Relaxed surfaces of Nb3N (Pnma)

Miller indices refer to the conventional cell with roughly a = 5.6 Å, b = 8.1 Å, c = 5.5 Å. A slab's termination, or an adsorbate's site, needn't be the most stable one. Unless it was free, the lattice is the bulk crystal's, which may come from another functional.

A (021) slab (16 N and 48 Nb atoms), relaxed in r2SCAN with the first 24 atoms held:
64
Lattice="5.5172 0 0 0 13.5626 0 0 0 27.3169" pbc="T T F"
Nb 4.614 2.878 11.293
Nb 1.855 11.167 11.642
Nb 5.119 13.289 11.845
Nb 4.614 10.353 12.239
N 2.759 2.529 12.276
Nb 0.903 8.267 12.313
N 2.759 9.31 12.276
Nb 0.398 5.331 12.707
Nb 3.662 7.453 12.909
Nb 0.903 2.179 13.259
Nb 3.157 4.3 13.462
N 0 0.322 13.892
Nb 3.662 1.364 13.855
N 0 7.103 13.892
Nb 1.855 12.842 13.929
Nb 2.36 9.906 14.323
Nb 4.614 12.027 14.526
Nb 1.855 6.753 14.875
Nb 5.119 8.875 15.078
Nb 0.903 3.854 15.545
N 2.759 4.896 15.509
Nb 4.614 5.939 15.472
N 2.759 11.678 15.509
Nb 0.398 0.918 15.939
N 5.434 8.93 7.392
Nb 1.782 8.091 7.6
Nb 3.686 9.907 7.659
N 0.116 2.332 7.774
Nb 2.331 5.123 8.086
Nb 4.557 7.163 8.072
Nb 1.938 2.098 8.402
Nb 5.088 4.078 8.651
N 2.835 0.183 8.922
Nb 4.711 1.098 9.062
N 2.724 6.913 9.098
Nb 1.021 12.715 9.193
Nb 0.401 9.743 9.377
Nb 3.721 11.884 9.649
Nb 0.848 6.614 10.034
Nb 3.22 8.687 10.227
N 0.034 11.505 10.639
Nb 1.834 3.677 10.692
N 5.487 4.739 10.664
Nb 3.634 5.78 10.688
Nb 2.373 0.772 11.072
Nb 3.631 3.039 16.19
Nb 0.931 11.339 16.474
Nb 3.125 13.453 16.722
N 5.473 2.681 17.139
Nb 1.859 8.442 17.074
N 0.028 9.482 17.112
Nb 3.696 10.51 17.064
Nb 2.339 5.534 17.566
Nb 4.661 7.599 17.816
Nb 1.763 2.27 18.13
Nb 5.278 4.498 18.199
Nb 4.46 1.453 18.614
Nb 0.675 13.076 18.608
N 2.757 7.25 18.722
N 2.59 0.452 18.919
Nb 0.476 10.141 19.118
Nb 3.366 12.069 19.221
Nb 0.981 7.44 19.687
Nb 3.289 9.075 19.695

A (121) slab (16 N and 48 Nb atoms), relaxed in r2SCAN with the first 22 atoms held:
64
Lattice="7.7698 0 0 -0.0655 11.162 0 0 0 25.2049" pbc="T T F"
Nb 4.148 2.167 11.091
Nb 1.958 0.111 11.175
Nb 0.71 3.997 11.239
Nb 7.06 9.546 11.272
Nb 4.681 7.357 11.493
Nb 7.007 1.446 11.834
Nb 3.208 4.807 12.088
Nb 4.562 10.42 12.055
Nb 7.539 6.637 12.237
Nb 1.96 8.693 12.152
Nb 5.878 3.954 12.968
Nb 1.958 2.146 13.148
N 0.033 3.05 13.058
N 3.918 3.05 13.058
N 0 8.631 13.058
N 3.885 8.631 13.058
Nb 0.23 10.625 13.88
Nb 4.628 1.293 14.028
Nb 5.81 8.569 13.964
Nb 3.208 6.842 14.061
Nb 0.829 4.653 14.283
Nb 3.089 9.904 14.623
N 3.937 8.32 7.493
N 0.005 8.656 7.522
Nb 5.793 9.26 7.464
Nb 1.865 7.779 7.591
N 3.867 2.789 7.657
N 7.607 3.104 7.696
Nb 5.748 2.825 8.391
Nb 0.419 4.786 8.439
Nb 3.228 1.117 8.495
Nb 4.521 6.696 8.546
Nb 0.764 10.061 8.851
Nb 3.141 4.073 9.01
Nb 0.667 1.933 9.191
Nb 7.062 7.504 9.275
Nb 5.841 0.189 9.378
Nb 3.576 9.354 9.417
Nb 1.961 6.7 10.115
N 0.008 0.21 10.295
N 3.919 0.151 10.278
Nb 5.814 4.879 10.319
N 3.851 5.739 10.295
N 0.003 5.783 10.306
Nb 0.73 7.739 14.842
Nb 7.219 2.056 14.888
Nb 5.88 6.017 14.931
Nb 3.65 3.908 15.035
N 4.072 0.318 15.809
Nb 2.087 1.098 15.792
N 0.125 0.236 15.931
N 3.893 5.888 15.855
N 0.008 6.033 15.914
Nb 5.88 10.442 16.046
Nb 4.021 7.973 16.569
Nb 1.938 5.822 16.724
Nb 6.996 4.207 16.759
Nb 1.005 9.684 16.811
Nb 4.782 2.101 16.883
Nb 6.684 7.666 17.061
Nb 1.84 3.267 17.28
Nb 7.351 1.372 17.629
Nb 4.628 5.056 17.581
Nb 3.492 10.53 17.579

A (101) slab (36 N and 108 Nb atoms), relaxed in r2SCAN:
144
Lattice="11.1622 0 0 -5.063 16.7352 0 0 0 26.4809" pbc="T T F"
Nb 5.743 5.148 7.464
Nb 8.169 3.734 7.567
Nb -1.017 5.568 7.61
Nb 4.628 0.047 7.655
Nb 4.835 2.789 7.67
Nb -2.352 15.047 7.656
Nb 7.242 1.088 8.649
Nb 10.218 1.777 8.686
Nb 1.132 3.742 8.698
Nb 1.93 6.651 8.713
Nb 6.951 9.424 8.721
Nb -3.476 12.288 8.738
Nb 4.849 7.404 8.804
Nb -0.557 12.924 8.777
Nb 1.499 14.882 8.793
Nb 2.03 0.799 9.136
Nb 7.788 6.436 9.128
N -0.002 0.015 9.225
N 2.954 2.781 9.18
N 8.438 2.745 9.348
N 0.184 5.548 9.289
N -2.52 8.403 9.257
N 3.041 8.372 9.26
N 0.378 11.121 9.268
N 5.966 11.168 9.291
N 3.273 13.919 9.27
N -2.302 13.945 9.389
N 5.799 5.635 9.484
Nb 2.318 12.003 9.549
N 0.561 16.667 9.466
Nb 3.822 4.696 9.619
Nb 4.193 15.829 9.626
Nb -1.566 10.285 9.669
Nb -0.777 7.406 9.915
Nb 1.283 9.357 9.919
Nb 5.001 12.962 9.929
Nb -4.144 14.975 9.932
Nb 6.644 3.778 10.024
Nb 4.305 9.975 10.023
Nb 4.643 1.778 10.115
Nb 9.76 4.293 10.096
Nb -1.026 15.446 10.216
Nb 1.035 5.441 11.222
Nb -0.036 0.946 11.266
Nb 8.532 1.89 11.26
Nb 2.038 2.829 11.283
Nb 3.134 7.416 11.281
Nb 7.677 8.453 11.312
Nb 6.878 11.062 11.301
Nb -2.286 13.059 11.309
Nb 1.476 16.599 11.347
Nb 5.757 6.434 11.396
Nb 0.275 12.087 11.376
Nb 2.339 14.04 11.387
Nb -0.91 9.56 12.404
Nb 4.874 15.13 12.39
Nb 4.542 3.949 12.485
Nb -1.581 6.519 12.48
Nb 2.194 10.117 12.487
Nb 4.235 12.087 12.496
Nb -3.24 15.699 12.533
Nb 3.865 0.905 12.636
Nb 7.588 4.536 12.598
Nb -0.672 3.573 12.994
Nb 5.082 9.147 12.988
Nb -0.321 14.724 13.09
N 2.923 2.742 13.24
N 8.504 2.742 13.24
N 0.188 5.553 13.176
N -2.521 8.333 13.21
N 3.102 8.322 13.212
N 0.391 11.11 13.24
N 5.972 11.11 13.24
N -5.02 16.715 13.162
N 5.802 5.505 13.319
N -2.32 13.898 13.269
N 3.303 13.887 13.271
N 0.594 16.666 13.304
Nb 1.103 7.495 13.391
Nb 6.517 1.912 13.487
Nb 6.863 13.072 13.493
Nb 1.98 4.579 13.845
Nb 9.419 0.949 13.883
Nb 4.022 6.521 13.948
Nb 1.303 1.535 13.995
Nb 7.709 10.133 13.985
Nb -1.412 12.102 13.993
Nb 2.363 15.7 14.001
Nb 7.07 7.09 14.091
Nb 1.692 12.66 14.077
Nb -0.693 5.62 15.134
Nb -1.557 8.18 15.094
Nb 0.507 10.132 15.105
Nb 6.188 15.786 15.085
Nb 3.807 2.655 15.197
Nb 8.475 3.595 15.221
Nb 5.881 4.538 15.215
Nb 3.068 9.161 15.172
Nb 5.066 11.158 15.18
Nb 4.267 13.767 15.168
Nb -2.352 14.803 15.199
Nb 4.81 0.043 15.259
Nb 1.808 6.774 16.265
Nb 7.247 1.191 16.385
Nb 1.202 3.706 16.366
Nb 10.363 1.707 16.457
Nb 4.926 7.245 16.549
Nb -3.523 12.245 16.458
Nb 6.943 9.258 16.552
Nb -0.501 12.862 16.562
Nb 1.559 14.814 16.566
Nb 2.348 11.934 16.812
Nb 2.023 0.789 16.862
Nb 7.752 6.39 16.855
Nb -1.536 10.217 16.932
N 0.221 5.553 17.015
N -5.017 16.585 16.997
N 8.57 2.739 17.132
N 3.084 8.274 17.092
N -2.491 8.301 17.21
N 0.404 11.098 17.213
N 5.978 11.051 17.19
N -2.259 13.848 17.221
N 3.302 13.816 17.224
N 0.598 16.672 17.192
N 2.891 2.703 17.301
Nb 3.815 4.685 17.345
N 5.847 5.469 17.256
Nb 4.156 15.784 17.353
Nb -0.717 7.338 17.688
Nb 1.339 9.296 17.704
Nb 4.258 9.932 17.743
Nb -4.067 14.815 17.677
Nb 4.713 1.743 17.783
Nb 6.79 3.707 17.795
Nb 9.765 4.396 17.832
Nb 4.993 12.796 17.76
Nb -1.148 15.569 17.768
Nb 1.01 2.695 18.811
Nb 1.217 5.438 18.826
Nb 3.134 7.172 18.825
Nb 8.839 1.751 18.914
Nb 1.799 16.651 18.871
Nb 0.102 0.336 19.017
